Relaxed structures: Sc2Se2Te

Films of Sc2Se2Te with (100) faces were cut to different thicknesses. Each has the bulk's composition, and bare surfaces. Indices refer to the conventional cell of the ordered crystal (I-4m2). The in-plane lattice was held at the bulk's, and all atoms relaxed.

The (100) surface of Sc2Se2Te (I-4m2), 4.1 Å film, relaxed in PBEsol (GPAW):
10
Lattice="4.0772 0 0 0 16.7759 0 0 0 15.0407" pbc="T T F"
Se 0 10.762 5.804
Te 0 2.661 6.014
Sc 2.039 4.033 7.435
Sc 2.039 0.53 7.493
Se 2.039 7.178 7.52
Sc 0 8.918 7.548
Se 0 15.566 7.521
Sc 0 12.421 7.605
Te 2.039 11.049 9.027
Se 2.039 2.374 9.236

The (100) surface of Sc2Se2Te (I-4m2), 8.2 Å film, relaxed in PBEsol (GPAW):
20
Lattice="4.0772 0 0 0 16.7759 0 0 0 19.1221" pbc="T T F"
Te 0 1.741 6.109
Se 0 11.394 6.235
Se 2.039 7.598 6.78
Sc 0 9.023 7.137
Sc 2.039 3.253 7.538
Sc 2.039 16.716 7.483
Se 0 15.121 7.641
Sc 0 12.533 8.38
Te 0 4.903 8.775
Se 2.039 1.599 9.495
Se 0 9.987 9.627
Te 2.039 13.291 10.347
Sc 2.039 4.145 10.742
Se 2.039 6.733 11.481
Sc 0 8.328 11.639
Sc 0 11.641 11.584
Sc 2.039 0.635 11.985
Se 0 15.986 12.342
Se 2.039 3.006 12.887
Te 2.039 10.129 13.013
